Computed properties of BaZnGe3 (I4mm)

BaZnGe3 was modelled from BaZnAl3 (I4mm; itself a constructed crystal) by replacing Al by Ge.

The geometry is from r2SCAN (our DFT code, 500 eV cutoff) under symmetry constraints. Values from the hybrid HSE06 (our DFT code) follow a separate relaxation.

Computing times, on virtual CPUs of a shared AMD EPYC server
Method | k-points | One run
r2SCAN (our DFT code) | 9×9×9 | 49 s on 1 CPU
r2SCAN+SOC (our DFT code) | 9×9×9 | 2.2 min on 1 CPU
MS-PBEl (VASP) | 9×9×9 | not given
HSE06 (our DFT code) | 7×7×7 | 69 s on 4 CPUs
One run is the wall time to compute the 5-atom cell from scratch, at fixed geometry with those k-points, plus any analysis of its bands, orbitals and charges, which differs between methods.

The plasma energy is the unscreened one, from the bands' slopes on the Fermi surface, which was sampled on a fine grid of its own, and not on the k-mesh. It is not the plasmon's energy, which is shifted by transitions between bands. Among metals that have been measured, Drude fits to optical data mostly come within 10% of such values for simple and noble metals. They are up to about 40% lower for transition metals and their compounds, and lower still for strongly correlated ones. The mean over directions is a root mean square, and can be far from the value in any one direction: here the values in the basal plane and along c differ by a factor of up to 3.7. The resistivity is only the part that phonons cause in a perfect, ordered crystal, by the Boltzmann equation with harmonic phonons and no thermal expansion. In tests, half of 74 compounds measured 1.1 to 2 times r2SCAN's value, or 1.2 to 2.1 times PBEsol's, in part from their defects. A quarter measured more, carbides often several times as much, and a few about a third less than was computed. The mean over directions is the inverse of the mean conductivity, and is near a polycrystal's value. HSE06 tends to make a metal's bands too wide and its moments too large, so a GGA is often nearer to measurement.

The crystal is tetragonal (I4mm). Its primitive cell in extended XYZ format, in Å:
5
Lattice="-4.7406 0 0 0 4.7406 0 2.3703 -2.3703 -5.0202" pbc="T T T"
Ge 0 0 -3.739
Ge -2.37 0 -2.467
Ge 0 2.37 -2.467
Zn -2.37 2.37 -1.31
Ba -2.37 2.37 -4.978

At 0 K, r2SCAN finds no imaginary vibration in a supercell of 135 atoms.

Property | r2SCAN | HSE06
Formation energy (eV/atom) | −0.342 | −0.322
Volume per atom (Å³) | 22.56 | 22.68
Resistivity from phonons at 300 K (mean over directions), in μΩ cm | 20.0 | n/a
Drude plasma energy (mean over directions), in eV | 5.99 | n/a

It has no band gap in r2SCAN. It has none in HSE06 either.